Relaxed point defects in ZnIn2SnSb4 (I-42m)

Each is one defect in a periodic cell, named by the atoms that it adds and removes. Nearby atoms may have rearranged, and its site needn't be the most stable one. Unless it was free, the lattice is the bulk crystal's, which may come from another functional.

One interstitial Sb atom (In12Sb25Sn6Zn6, charge -2, atomic moments summing to 0.5 μB), relaxed in r2SCAN+rVV10:
49
Lattice="3.1986 -9.5958 -6.4221 3.1986 9.5958 -6.4221 9.5958 -3.1986 6.4221" pbc="T T T"
In 6.521 -3.058 -9.479
Sb 4.792 -4.708 -7.921
Sb 8.228 -1.605 -7.814
Sb 4.779 1.821 -7.813
Zn 3.219 -3.2 -6.432
Zn 9.708 -3.216 -6.368
Sn 6.454 0.058 -6.357
Sn 6.45 -6.377 -6.334
Zn 9.477 3.182 -6.319
Sn 6.354 6.385 -6.315
Sb 4.747 -1.676 -4.882
Sb 11.277 -1.744 -4.875
Sb 4.517 4.765 -4.901
Sb 4.764 -8.085 -4.81
Sb 8.159 -4.695 -4.829
Sb 14.671 -4.583 -4.753
Sb 8.032 1.701 -4.703
Sb 12.634 -6.59 -4.388
In 9.775 -0.04 -3.279
In 6.251 3.377 -3.253
In 6.524 -9.609 -3.196
In 3.231 -6.365 -3.194
In 6.413 -3.199 -3.184
In 3.221 0.009 -3.214
In 9.602 -6.386 -3.115
In 13 -3.094 -3.098
Sb 1.565 -1.555 -1.574
Sb 8.024 -1.511 -1.614
Sb 4.873 1.589 -1.561
Sb 11.285 1.582 -1.58
Sb 7.891 4.977 -1.644
Sb 11.325 -11.384 -1.456
Sb 4.866 -4.851 -1.494
Sb 11.334 -4.814 -1.531
Sb 7.857 -7.872 -1.401
Sn 8.731 2.44 -0.624
Zn 6.888 0.467 -0.338
Sn 9.656 -9.595 -0.022
Sn 9.574 -3.215 0.02
Zn 0.158 -0.018 0
Zn 12.651 0.031 -0.004
Sb 4.976 -1.359 1.36
Sb 11.296 -7.899 1.549
Sb 7.846 -4.85 1.556
Sb 11.24 -1.527 1.556
Sb 7.136 0.701 2.237
In 9.584 -6.351 3.168
In 6.347 -3.063 3.15
In 9.642 -0.043 3.316

One interstitial Sn atom (In12Sb24Sn7Zn6, charge +2), relaxed in r2SCAN+rVV10:
49
Lattice="3.1986 -9.5958 -6.4221 3.1986 9.5958 -6.4221 9.5958 -3.1986 6.4221" pbc="T T T"
In 6.451 -3.102 -9.664
In 6.36 3.189 -9.632
Sb 8.105 -1.626 -7.952
Sb 4.859 -4.57 -7.859
Sb 4.703 1.682 -7.944
Sn 6.357 6.331 -6.457
Sn 6.422 -6.358 -6.357
Zn 9.572 -3.131 -6.381
Sn 6.398 0.023 -6.419
Zn 9.583 3.205 -6.42
Zn 3.228 -3.193 -6.336
Sb 4.7 -8.055 -4.885
Sb 14.477 -4.669 -4.894
Sb 11.103 -1.644 -4.864
Sb 8.066 1.701 -4.872
Sb 4.674 4.713 -4.861
Sb 8.076 -4.646 -4.828
Sb 4.698 -1.609 -4.847
In 6.385 -9.506 -3.184
In 9.549 -6.355 -3.184
In 6.297 -3.206 -3.203
In 12.817 -3.142 -3.246
In 3.103 0.018 -3.222
In 9.585 0.045 -3.209
In 6.357 3.178 -3.237
In 9.419 6.224 -3.037
Sb 11.443 -4.984 -1.639
Sb 1.51 -1.557 -1.555
Sb 7.913 -1.562 -1.586
Sb 11.285 1.523 -1.553
Sb 4.766 1.566 -1.584
Sb 11.274 -11.287 -1.519
Sb 7.929 -7.888 -1.512
Sb 4.853 -4.92 -1.539
Sb 7.776 4.749 -1.386
Sn 9.724 -3.328 -0.172
Zn 6.256 0.065 -0.11
Sn 9.593 -9.577 0.007
Zn 0.059 -0.024 -0.019
Zn 12.791 0.011 -0.013
Sn 9.649 3.184 0.014
Sb 7.907 -4.85 1.526
Sb 11.203 -1.468 1.53
Sb 11.268 -7.911 1.552
Sb 4.786 -1.577 1.587
Sn 7.908 -1.524 1.61
Sb 7.891 1.573 1.558
In 9.579 -6.394 3.188
In 9.7 0.201 3.402

One interstitial In atom (In13Sb24Sn6Zn6, charge +3), relaxed in r2SCAN+rVV10:
49
Lattice="3.1986 -9.5958 -6.4221 3.1986 9.5958 -6.4221 9.5958 -3.1986 6.4221" pbc="T T T"
In 6.646 -3.155 -9.457
Sb 4.742 -4.784 -8.018
Sb 4.639 1.746 -7.973
Sb 8.072 -1.43 -7.848
Sn 6.393 -6.479 -6.441
Zn 9.477 -3.125 -6.374
Sn 12.739 0.03 -6.394
Zn 3.24 9.517 -6.407
Sn 6.297 0.134 -6.327
Sb 4.67 -8.095 -4.87
Sb 8.103 -4.815 -4.921
Sb 14.426 -4.827 -4.919
Sb 4.767 -1.778 -4.924
Sb 11.13 -1.726 -4.881
Sb 8.138 1.692 -4.862
Sb 4.789 4.752 -4.894
In 6.431 -9.544 -3.26
In 9.656 -6.478 -3.255
In 3.191 -6.374 -3.211
In 6.436 -3.304 -3.249
In 12.79 -3.241 -3.188
In 3.28 -0.123 -3.218
In 9.569 -0.104 -3.223
In 6.372 3.109 -3.234
Sb 7.644 5.12 -1.757
Sb 7.927 -7.9 -1.565
Sb 11.264 -4.926 -1.581
Sb 7.904 -1.609 -1.575
Sb 1.527 -1.542 -1.56
Sb 11.102 1.643 -1.596
Sb 4.887 -4.906 -1.547
Sb 4.891 1.459 -1.545
Sb 11.128 -11.41 -1.392
Sn 9.313 3.455 -0.26
Sn 9.572 -3.273 -0.053
Sn 3.264 -3.162 -0.058
Zn 6.455 -0.047 -0.067
Zn 6.419 -6.393 -0.031
Zn 12.772 -6.399 -0.045
Zn 12.724 0.034 0.012
Sb 11.291 -7.931 1.52
Sb 7.921 -4.925 1.549
Sb 11.278 -1.663 1.549
Sb 4.894 -1.466 1.507
Sb 8.021 1.48 1.451
In 11.109 1.674 1.585
In 6.394 -3.185 3.107
In 9.644 -6.409 3.192
In 9.54 -0.31 3.348

Sb in place of one Zn atom (In12Sb25Sn6Zn5, charge +1, atomic moments summing to 1 μB), relaxed in r2SCAN+rVV10:
48
Lattice="3.1986 -9.5958 -6.4221 3.1986 9.5958 -6.4221 9.5958 -3.1986 6.4221" pbc="T T T"
In 6.47 -3.213 -9.61
In 6.367 3.217 -9.629
Sb 8.089 -1.64 -7.957
Sb 4.739 1.674 -7.953
Sb 4.75 -4.674 -7.943
Zn 9.658 -3.128 -6.456
Sn 6.544 -6.253 -6.434
Zn 3.211 -3.169 -6.422
Sn 6.398 -0.002 -6.394
Zn 9.58 3.176 -6.429
Sn 6.45 6.292 -6.403
Sb 4.862 -7.904 -4.875
Sb 8.19 -4.591 -4.856
Sb 11.136 -1.619 -4.901
Sb 8.086 1.684 -4.872
Sb 4.696 4.686 -4.888
Sb 4.713 -1.681 -4.85
Sb 14.199 -4.968 -4.745
In 12.712 3.163 -3.25
In 6.402 -9.595 -3.222
In 9.601 -6.371 -3.218
In 6.409 -3.198 -3.208
In 12.736 -3.125 -3.176
In 9.58 -0.009 -3.215
In 3.253 0.091 -3.226
In 6.402 3.199 -3.234
In 9.565 6.344 -3.236
Sb 1.664 -1.666 -1.654
Sb 11.167 -11.139 -1.618
Sb 7.879 -7.855 -1.577
Sb 4.922 -4.929 -1.566
Sb 11.278 -4.875 -1.53
Sb 7.913 -1.526 -1.536
Sb 4.919 1.545 -1.514
Sb 11.263 1.487 -1.538
Sb 7.895 4.875 -1.545
Sn 9.433 3.038 -0.055
Sn 9.558 -9.477 0.009
Sn 9.587 -3.207 -0.005
Zn 6.357 -0.073 -0.015
Zn 12.794 -0.019 -0.023
Sb 12.706 6.249 0.036
Sb 7.892 -4.883 1.519
Sb 4.847 -1.549 1.548
Sb 11.276 -1.52 1.52
Sb 11.294 -7.874 1.552
Sb 7.815 1.412 1.595
In 9.685 0.049 3.195

In in place of one Zn atom (In33Sb64Sn16Zn15, charge +1), relaxed in r2SCAN+rVV10:
128
Lattice="12.7944 12.7944 0 -12.7944 12.7944 0 0 12.7944 12.8442" pbc="T T T"
In 0 0.008 0.004
Zn -6.395 6.41 0.003
Zn 0.004 6.424 0.004
Zn 6.401 6.41 -0.001
Sn -3.194 9.592 0.004
Zn -6.378 12.803 0.002
Zn 0.003 12.806 0
Zn 6.384 12.809 0.001
Sn -3.196 15.985 -0.001
Sn 3.197 15.986 0.005
Sn 9.555 16.028 0.032
Sn 3.235 22.343 0.025
Sb -1.516 4.894 1.533
Sb -4.872 7.916 1.547
Sb -7.906 11.277 1.529
Sb -1.515 11.278 1.533
Sb 4.876 11.276 1.536
Sb 1.524 14.311 1.55
Sb -1.518 17.667 1.536
Sb 4.881 17.674 1.531
Sb 1.52 20.692 1.547
Sb 1.528 7.922 1.554
Sb -4.868 14.314 1.554
Sb 7.903 14.315 1.551
Sb -11.178 14.414 1.646
Sb -7.899 17.688 1.55
Sb -4.887 20.697 1.567
Sb -1.623 23.977 1.64
In 3.198 6.402 3.217
In -0.006 9.597 3.208
In 6.385 9.597 3.213
In -3.193 12.789 3.211
In 3.197 12.792 3.212
In -6.392 15.988 3.217
In -0.002 15.987 3.209
In 6.385 16 3.218
In -3.192 19.182 3.215
In 3.207 19.18 3.219
In 9.589 19.194 3.218
In 6.396 22.381 3.213
In 9.548 12.829 3.258
In 12.755 16.036 3.254
In 0.029 22.343 3.25
In 3.244 25.555 3.255
Sb -1.682 8.08 4.886
Sb -4.721 11.112 4.867
Sb 1.679 11.107 4.868
Sb -8.072 14.485 4.905
Sb -1.687 14.479 4.884
Sb 4.712 14.474 4.887
Sb -11.11 17.519 4.888
Sb -4.718 17.509 4.878
Sb 1.675 17.504 4.872
Sb 8.076 17.505 4.876
Sb -8.08 20.873 4.893
Sb -1.692 20.864 4.903
Sb 4.71 20.875 4.89
Sb -4.733 23.896 4.888
Sb 1.673 23.908 4.888
Sb -1.681 27.269 4.907
Zn -3.2 9.606 6.409
Zn 3.2 9.609 6.417
Sn 0.001 12.791 6.403
Sn 6.396 12.795 6.425
Zn -9.592 16.008 6.433
Zn -3.193 16.005 6.419
Zn 3.204 16.006 6.415
Zn 9.595 16.008 6.43
Sn -6.395 19.188 6.425
Sn 0.007 19.188 6.422
Sn 6.397 19.187 6.422
Sn 12.79 19.188 6.424
Zn -3.195 22.403 6.431
Zn 3.204 22.399 6.428
Sn 0 25.583 6.446
Sn 6.399 25.579 6.424
Sb -4.724 14.481 7.946
Sb 1.68 14.473 7.941
Sb -11.105 20.862 7.946
Sb -1.676 11.118 7.955
Sb -8.067 17.514 7.976
Sb -1.678 17.524 7.965
Sb 4.721 17.509 7.971
Sb -4.715 20.872 7.958
Sb 1.681 20.874 7.958
Sb 8.083 20.875 7.953
Sb -8.062 23.901 7.964
Sb -1.676 23.905 7.983
Sb 4.72 23.911 7.974
Sb -4.713 27.266 7.958
Sb 1.685 27.272 7.962
Sb -1.67 30.303 7.975
In 3.238 12.828 9.596
In 0.038 16.034 9.598
In -3.2 19.197 9.637
In 3.201 19.196 9.63
In 9.582 19.179 9.627
In 12.756 22.34 9.594
In -6.39 22.388 9.638
In 0.004 22.387 9.641
In 6.389 22.377 9.628
In -3.2 25.587 9.639
In 3.192 25.585 9.638
In 9.546 25.552 9.598
In -6.389 28.789 9.631
In 0 28.779 9.64
In 6.396 28.781 9.638
In 3.191 31.978 9.635
Sb -1.615 14.409 11.205
Sb -11.182 23.974 11.21
Sb -4.894 17.688 11.303
Sb 1.513 17.691 11.316
Sb -7.907 20.692 11.284
Sb -1.521 20.709 11.297
Sb 4.875 20.705 11.301
Sb -4.877 24.068 11.311
Sb 1.513 24.073 11.313
Sb 7.892 24.071 11.314
Sb -7.902 27.1 11.301
Sb -1.52 27.101 11.298
Sb 4.87 27.106 11.295
Sb -4.884 30.467 11.316
Sb 1.517 30.463 11.309
Sb -1.525 33.484 11.299
Sn 3.242 16.03 12.816
Sn 9.554 22.345 12.822
Sn 3.198 22.389 12.842
Zn 0.001 31.979 12.842

Sn in place of one In atom (In31Sb64Sn17Zn16, charge +1), relaxed in r2SCAN+rVV10:
128
Lattice="12.7944 12.7944 0 -12.7944 12.7944 0 0 12.7944 12.8442" pbc="T T T"
Sn -3.194 9.599 0.004
Zn 0.005 12.811 0.001
Sn -3.193 15.996 0.004
Sn 3.199 15.989 0.003
Zn 0.001 19.204 0
Sn 3.198 22.384 0.002
Sb -1.528 4.898 1.532
Sb -4.871 7.911 1.54
Sb 1.525 7.937 1.547
Sb -7.907 11.277 1.528
Sb -1.513 11.286 1.535
Sb 4.886 11.28 1.537
Sb -11.253 14.301 1.534
Sb -4.868 14.311 1.544
Sb 1.523 14.314 1.549
Sb -7.893 17.676 1.537
Sb -1.508 17.675 1.537
Sb 4.882 17.677 1.531
Sb 1.527 20.702 1.547
Sb -1.509 24.058 1.533
Sb 7.907 14.311 1.553
Sb -4.87 20.71 1.551
In 3.215 6.416 3.181
In -0.002 9.61 3.211
In 6.393 9.591 3.207
In -3.195 12.796 3.215
In 3.197 12.79 3.208
In 9.584 12.768 3.186
In -6.382 15.988 3.21
In -0.002 15.989 3.21
In 6.375 15.989 3.21
In -3.192 19.186 3.21
In 3.202 19.183 3.214
In 9.576 19.203 3.245
In -0.006 22.368 3.208
In 6.395 22.385 3.212
In 3.219 25.569 3.237
Sn -0.004 28.781 3.213
Sb -1.687 8.096 4.886
Sb -4.721 11.116 4.87
Sb 1.678 11.119 4.876
Sb -8.066 14.474 4.883
Sb -1.684 14.479 4.885
Sb 4.704 14.472 4.888
Sb -11.108 17.532 4.88
Sb -4.714 17.51 4.874
Sb 1.675 17.508 4.871
Sb 8.051 17.509 4.875
Sb -8.084 20.872 4.894
Sb -1.687 20.868 4.889
Sb 4.711 20.872 4.884
Sb -4.721 23.904 4.882
Sb 1.674 23.891 4.87
Sb -1.704 27.253 4.903
Zn -3.203 9.62 6.424
Zn 3.197 9.616 6.42
Sn -0.002 12.797 6.419
Sn 6.392 12.794 6.421
Zn -3.194 16.005 6.419
Zn 3.198 16.01 6.417
Zn 9.587 16.043 6.432
Sn -6.392 19.188 6.421
Sn 0.005 19.19 6.419
Sn 6.391 19.2 6.432
Sn 12.766 19.207 6.439
Zn -3.194 22.398 6.423
Zn 3.207 22.4 6.423
Sn 0.026 25.573 6.439
Sn 6.404 25.584 6.429
Zn 3.209 28.771 6.422
Sb -1.672 11.116 7.967
Sb -4.71 14.479 7.956
Sb 1.688 14.475 7.951
Sb -8.077 17.513 7.961
Sb -1.675 17.514 7.963
Sb 4.721 17.508 7.969
Sb -11.104 20.873 7.958
Sb -4.711 20.872 7.959
Sb 1.686 20.874 7.954
Sb 8.084 20.879 7.957
Sb -8.071 23.906 7.972
Sb -1.677 23.905 7.975
Sb 4.723 23.907 7.97
Sb -4.707 27.264 7.952
Sb 1.689 27.272 7.969
Sb -1.677 30.306 7.989
In 3.192 12.791 9.626
In 0.004 15.991 9.617
In -3.201 19.184 9.628
In 3.204 19.198 9.625
In 9.585 19.199 9.64
In -6.394 22.385 9.634
In 0.008 22.378 9.64
In 6.4 22.389 9.635
In 12.792 22.391 9.636
In -3.198 25.587 9.639
In 3.204 25.58 9.638
In 9.585 25.578 9.626
In -6.39 28.791 9.633
In 0.004 28.783 9.649
In 6.395 28.78 9.63
In 3.194 31.977 9.635
Sb -1.524 14.315 11.278
Sb -4.883 17.674 11.308
Sb 1.515 17.677 11.292
Sb -7.92 20.707 11.292
Sb -1.528 20.698 11.305
Sb 4.879 20.709 11.295
Sb -11.276 24.076 11.314
Sb -4.883 24.069 11.308
Sb 1.512 24.073 11.309
Sb 7.911 24.071 11.31
Sb -7.919 27.1 11.293
Sb -1.522 27.105 11.301
Sb 4.876 27.107 11.297
Sb -4.882 30.469 11.313
Sb 1.515 30.469 11.315
Sb -1.519 33.503 11.297
Sn 3.216 16.021 12.827
Zn -6.399 19.203 12.839
Zn 0.036 19.213 12.839
Zn 6.406 19.213 12.84
Sn 3.208 22.398 12.836
Sn 9.594 22.385 12.839
Zn -6.39 25.604 12.842
Zn 6.395 25.599 12.838
Zn 12.763 25.6 12.829
Sn 9.584 28.762 12.835

Sn in place of one Zn atom (In32Sb64Sn17Zn15, charge +2), relaxed in r2SCAN+rVV10:
128
Lattice="12.7944 12.7944 0 -12.7944 12.7944 0 0 12.7944 12.8442" pbc="T T T"
Zn -6.395 6.411 0.002
Zn 0.002 6.442 0.003
Zn 6.4 6.41 0.001
Sn -3.194 9.598 0.012
Zn -6.365 12.807 0.005
Zn 0.003 12.808 0
Sn 3.2 15.989 0.011
Sn 0.001 25.59 0.006
Sn 9.548 16.041 0.067
Sn 3.245 22.341 0.056
Sb -1.516 4.918 1.54
Sb -4.877 7.917 1.544
Sb -7.883 11.277 1.536
Sb -1.509 11.282 1.536
Sb 4.877 11.274 1.536
Sb 1.523 14.308 1.548
Sb -1.513 17.663 1.538
Sb 4.885 17.678 1.533
Sb 1.522 20.676 1.547
Sb 1.527 7.927 1.55
Sb -4.864 14.315 1.552
Sb 7.88 14.316 1.551
Sb -7.904 17.681 1.554
Sb -4.883 20.699 1.571
Sb -11.168 14.429 1.66
Sb -1.636 23.963 1.663
In 3.193 6.407 3.213
In -0.009 9.596 3.208
In 6.379 9.597 3.211
In -3.192 12.787 3.211
In 3.198 12.793 3.208
In -6.387 15.983 3.214
In 0.002 15.984 3.208
In 6.379 16.011 3.229
In -3.188 19.173 3.214
In 3.216 19.177 3.227
In 9.577 19.204 3.228
In 6.403 22.373 3.224
In 9.531 12.862 3.273
In 12.721 16.051 3.267
In 0.063 22.329 3.266
In 3.256 25.524 3.266
Sb -1.682 8.081 4.885
Sb -4.721 11.117 4.869
Sb 1.679 11.109 4.864
Sb -8.074 14.484 4.897
Sb -1.686 14.478 4.88
Sb 4.709 14.472 4.885
Sb -11.108 17.517 4.883
Sb -4.718 17.507 4.881
Sb 1.674 17.506 4.871
Sb 8.073 17.512 4.881
Sb -8.083 20.87 4.893
Sb -1.695 20.861 4.9
Sb 4.712 20.873 4.893
Sb -4.734 23.892 4.888
Sb 1.675 23.911 4.909
Sb -1.687 27.271 4.926
Zn -3.21 9.601 6.401
Zn 3.195 9.612 6.414
Sn 0.002 12.793 6.395
Sn 6.398 12.807 6.428
Zn -9.594 16.005 6.431
Zn -3.192 16.002 6.419
Zn 3.211 16.017 6.408
Zn 9.588 16.021 6.438
Sn -6.394 19.19 6.425
Sn 0.015 19.191 6.426
Sn 6.399 19.194 6.425
Sn 12.784 19.191 6.426
Zn -3.19 22.407 6.432
Zn 3.216 22.399 6.436
Sn 6.401 25.582 6.426
Sn 0 25.589 6.458
Sb -1.676 11.114 7.936
Sb 1.688 14.476 7.926
Sb -11.098 20.863 7.95
Sb -4.713 14.482 7.956
Sb -8.069 17.511 7.97
Sb -1.681 17.518 7.967
Sb 4.724 17.512 7.966
Sb -4.707 20.871 7.957
Sb 1.689 20.879 7.959
Sb 8.085 20.875 7.953
Sb -8.062 23.894 7.963
Sb -1.677 23.905 7.986
Sb 4.723 23.913 7.976
Sb -4.707 27.271 7.964
Sb 1.691 27.274 7.968
Sb -1.671 30.304 7.978
In 3.258 12.86 9.582
In 0.073 16.048 9.586
In 6.412 16.009 9.623
In -3.192 19.199 9.638
In 3.216 19.204 9.618
In 9.574 19.176 9.62
In 12.726 22.326 9.58
In -6.38 22.391 9.639
In 0.011 22.388 9.64
In 6.387 22.369 9.621
In 9.539 25.518 9.588
In -3.199 25.59 9.641
In 3.193 25.58 9.638
In -0.001 28.779 9.64
In 6.391 28.775 9.636
In 3.189 31.97 9.636
Sb -1.626 14.424 11.191
Sb -11.166 23.961 11.186
Sb -4.889 17.68 11.297
Sb 1.518 17.713 11.31
Sb -7.911 20.699 11.28
Sb -1.522 20.719 11.298
Sb 4.879 20.706 11.303
Sb -4.874 24.068 11.312
Sb 1.512 24.074 11.313
Sb 7.879 24.067 11.313
Sb -7.883 27.108 11.3
Sb -1.519 27.103 11.3
Sb 4.866 27.108 11.295
Sb -4.884 30.47 11.317
Sb 1.518 30.456 11.309
Sb -1.525 33.468 11.3
Sn 3.248 16.043 12.785
Sn 9.547 22.338 12.793
Sn 3.199 22.392 12.837
Zn 6.368 25.602 12.841
Sn -3.195 28.784 12.84
Zn 0.003 31.965 12.842

In in place of one Sn atom (In33Sb64Sn15Zn16, charge -1), relaxed in r2SCAN+rVV10:
128
Lattice="12.7944 12.7944 0 -12.7944 12.7944 0 0 12.7944 12.8442" pbc="T T T"
Zn -6.396 12.81 0
Sn -9.603 15.981 0.007
Sn 9.595 15.994 0.01
Sn -3.192 22.392 0.007
Sn 3.202 22.385 0.012
Zn 0 25.602 0.02
Sb -1.504 4.882 1.533
Sb 1.53 7.913 1.548
Sb -7.914 11.29 1.534
Sb -1.517 11.277 1.522
Sb 4.879 11.271 1.529
Sb -4.875 14.319 1.549
Sb 1.522 14.31 1.539
Sb 7.918 14.305 1.544
Sb -7.915 17.671 1.532
Sb -1.522 17.675 1.532
Sb 4.879 17.671 1.534
Sb -4.873 20.711 1.548
Sb 1.513 20.706 1.546
Sb -4.873 7.917 1.554
Sb -11.271 14.315 1.571
Sb -1.521 24.069 1.551
In -0.007 9.59 3.204
In 6.397 9.598 3.213
In -3.202 12.787 3.207
In 3.203 12.793 3.207
In 9.609 12.827 3.225
In -6.413 15.983 3.219
In -0.003 15.993 3.205
In 6.402 15.992 3.21
In 12.755 15.976 3.23
In -9.599 19.179 3.219
In -3.193 19.196 3.217
In 3.2 19.193 3.21
In 9.595 19.178 3.213
In 0.03 22.401 3.224
In 6.38 22.386 3.21
In 3.181 25.551 3.231
Sb -1.683 8.072 4.889
Sb -4.727 11.109 4.873
Sb 1.679 11.108 4.869
Sb -8.102 14.475 4.888
Sb -1.687 14.478 4.885
Sb 4.716 14.478 4.889
Sb -11.117 17.493 4.869
Sb -4.726 17.512 4.869
Sb 1.672 17.515 4.875
Sb 8.076 17.503 4.885
Sb -8.078 20.869 4.886
Sb -1.687 20.89 4.881
Sb 4.71 20.87 4.898
Sb -4.71 23.907 4.863
Sb 1.663 23.912 4.894
Sb -1.676 27.256 4.905
Zn -3.2 9.603 6.419
Zn 3.206 9.605 6.421
Sn 0 12.79 6.421
Zn -3.202 16.008 6.419
Zn 3.202 16.011 6.42
Zn 9.614 15.989 6.4
Sn -6.397 19.188 6.432
Sn -0.005 19.207 6.42
Sn 6.399 19.185 6.41
Zn -3.188 22.42 6.436
Zn 3.188 22.411 6.396
Sn -6.382 25.587 6.419
In 0.002 25.585 6.421
Sn 6.377 25.581 6.42
Zn 3.189 28.791 6.45
Sn 0.003 31.965 6.423
Sb -4.713 20.877 7.94
Sb -1.662 23.919 7.948
Sb 1.674 27.253 7.938
Sb -1.675 11.111 7.973
Sb -4.723 14.472 7.952
Sb 1.683 14.478 7.957
Sb -8.07 17.514 7.963
Sb -1.675 17.517 7.969
Sb 4.728 17.516 7.973
Sb -11.111 20.868 7.955
Sb 1.679 20.887 7.958
Sb 8.075 20.866 7.956
Sb -8.065 23.912 7.971
Sb 4.707 23.904 7.977
Sb -4.703 27.268 7.959
Sb -1.671 30.29 7.976
In -0.003 15.993 9.639
In -3.207 19.199 9.629
In 3.188 19.197 9.623
In -6.387 22.385 9.634
In -0.039 22.397 9.616
In 6.391 22.388 9.627
In -3.19 25.549 9.615
In -9.599 25.585 9.638
In 3.179 25.615 9.617
In 9.587 25.587 9.636
In -6.388 28.778 9.628
In 0.035 28.763 9.618
In 6.391 28.783 9.635
In -3.198 31.975 9.625
In 3.195 31.975 9.635
In 0.004 35.178 9.64
Sb -1.523 14.307 11.303
Sb -4.881 17.673 11.306
Sb 1.519 17.676 11.309
Sb -7.921 20.709 11.293
Sb -1.515 20.702 11.296
Sb 4.872 20.705 11.293
Sb -11.283 24.074 11.321
Sb -4.888 24.083 11.311
Sb 1.51 24.066 11.287
Sb 7.909 24.065 11.309
Sb -7.918 27.108 11.295
Sb -1.525 27.101 11.274
Sb 4.877 27.091 11.295
Sb -4.882 30.467 11.31
Sb 1.503 30.468 11.31
Sb -1.528 33.499 11.295
Zn -6.395 19.203 12.842
Zn 0.006 19.203 12.842
Zn 6.398 19.203 12.841
Sn -3.204 22.382 12.832
Sn 3.189 22.392 12.832
Zn 0.002 25.599 12.821
Zn 6.399 25.595 12.841
Sn -3.191 28.775 12.835
Sn 3.201 28.783 12.831
Zn -0.002 31.996 12.84

Zn in place of one In atom (In31Sb64Sn16Zn17, charge -1), relaxed in r2SCAN+rVV10:
128
Lattice="12.7944 12.7944 0 -12.7944 12.7944 0 0 12.7944 12.8442" pbc="T T T"
Sn -3.163 3.218 0.037
Zn -0.04 6.37 0.047
Zn 6.397 6.411 0
Sn 3.19 9.585 0.007
Zn 6.405 12.809 0.001
Zn -12.757 12.856 0.048
Sn -9.637 15.965 0.041
Sn -3.187 22.399 0.006
Sb -7.926 11.289 1.54
Sb -1.516 11.275 1.532
Sb 4.88 11.276 1.53
Sb -4.878 14.319 1.549
Sb 1.528 14.314 1.547
Sb 7.933 14.311 1.544
Sb -7.931 17.682 1.526
Sb -1.518 17.677 1.531
Sb 4.884 17.674 1.535
Sb -4.869 20.718 1.545
Sb 1.522 20.719 1.549
Sb -1.517 24.093 1.537
Sb -1.432 4.776 1.631
Sb -4.863 7.907 1.555
Sb 1.521 7.9 1.551
Sb -11.372 14.421 1.661
Zn -0.009 3.205 3.205
In -3.156 6.364 3.18
In -6.403 9.595 3.206
In -0.009 9.581 3.212
In 6.39 9.593 3.214
In -9.641 12.826 3.18
In -3.201 12.79 3.21
In 3.206 12.791 3.214
In -6.422 15.997 3.207
In -0.003 15.993 3.209
In 6.412 15.991 3.208
In -9.636 19.14 3.243
In -3.201 19.192 3.213
In 3.202 19.194 3.21
In -0.002 22.409 3.211
In -3.166 25.632 3.244
Sb -11.219 17.408 4.773
Sb -1.576 27.363 4.777
Sb -1.687 8.065 4.893
Sb -4.722 11.111 4.876
Sb 1.675 11.11 4.87
Sb -8.1 14.475 4.887
Sb -1.686 14.477 4.889
Sb 4.72 14.481 4.886
Sb -4.726 17.507 4.87
Sb 1.679 17.51 4.874
Sb 8.093 17.51 4.871
Sb -8.097 20.861 4.875
Sb -1.683 20.88 4.884
Sb 4.716 20.873 4.892
Sb -4.711 23.916 4.86
Sb 1.68 23.92 4.878
Zn -3.192 9.604 6.421
Zn 3.201 9.603 6.418
Sn -6.404 12.799 6.415
Sn 0.003 12.791 6.426
Zn -9.636 16.037 6.375
Zn -3.199 16.008 6.423
Zn 3.205 16.006 6.424
Sn -12.765 19.149 6.379
Sn -6.407 19.189 6.419
Sn -0.001 19.192 6.424
Sn 6.407 19.18 6.415
Zn -3.198 22.41 6.419
Zn 3.199 22.407 6.419
Sn -6.389 25.586 6.422
Sn -0.023 25.625 6.381
Zn -3.146 28.764 6.369
Sb -11.121 20.864 7.941
Sb -4.699 27.285 7.935
Sb 1.688 27.267 7.939
Sb -1.676 11.118 7.976
Sb -4.717 14.475 7.957
Sb 1.682 14.481 7.962
Sb -8.086 17.503 7.954
Sb -1.672 17.511 7.977
Sb 4.725 17.517 7.974
Sb -4.716 20.872 7.952
Sb 1.684 20.873 7.958
Sb 8.077 20.872 7.956
Sb -8.074 23.913 7.969
Sb -1.663 23.92 7.958
Sb 4.727 23.91 7.972
Sb -1.677 30.309 7.953
In -3.196 12.801 9.642
In -6.4 15.997 9.63
In -9.602 19.19 9.62
In -3.207 19.191 9.639
In 3.187 19.183 9.644
In 9.6 19.186 9.624
In -12.784 22.391 9.636
In -6.397 22.389 9.632
In -0.006 22.384 9.637
In 6.4 22.388 9.636
In -9.599 25.588 9.642
In -3.204 25.59 9.62
In 3.189 25.593 9.624
In -6.391 28.78 9.63
In 0.004 28.786 9.613
In 0.002 15.993 9.654
Sb -1.522 14.307 11.31
Sb -4.874 17.667 11.319
Sb 1.511 17.683 11.331
Sb -7.92 20.703 11.29
Sb -1.516 20.694 11.308
Sb 4.874 20.711 11.295
Sb -11.293 24.091 11.327
Sb -4.885 24.08 11.307
Sb 1.516 24.071 11.307
Sb 7.914 24.072 11.31
Sb -7.932 27.122 11.303
Sb -1.517 27.107 11.284
Sb 4.876 27.101 11.29
Sb -4.882 30.476 11.306
Sb 1.512 30.47 11.303
Sb -1.523 33.506 11.292
Zn -6.39 19.204 12.841
Sn -9.594 22.393 12.837
Sn -3.202 22.385 12.838
Zn -6.405 25.606 12.84
Zn 0.002 25.601 12.838
Sn -3.199 28.784 12.836
Sn 3.202 28.787 12.837
Zn 0.003 32.003 12.839
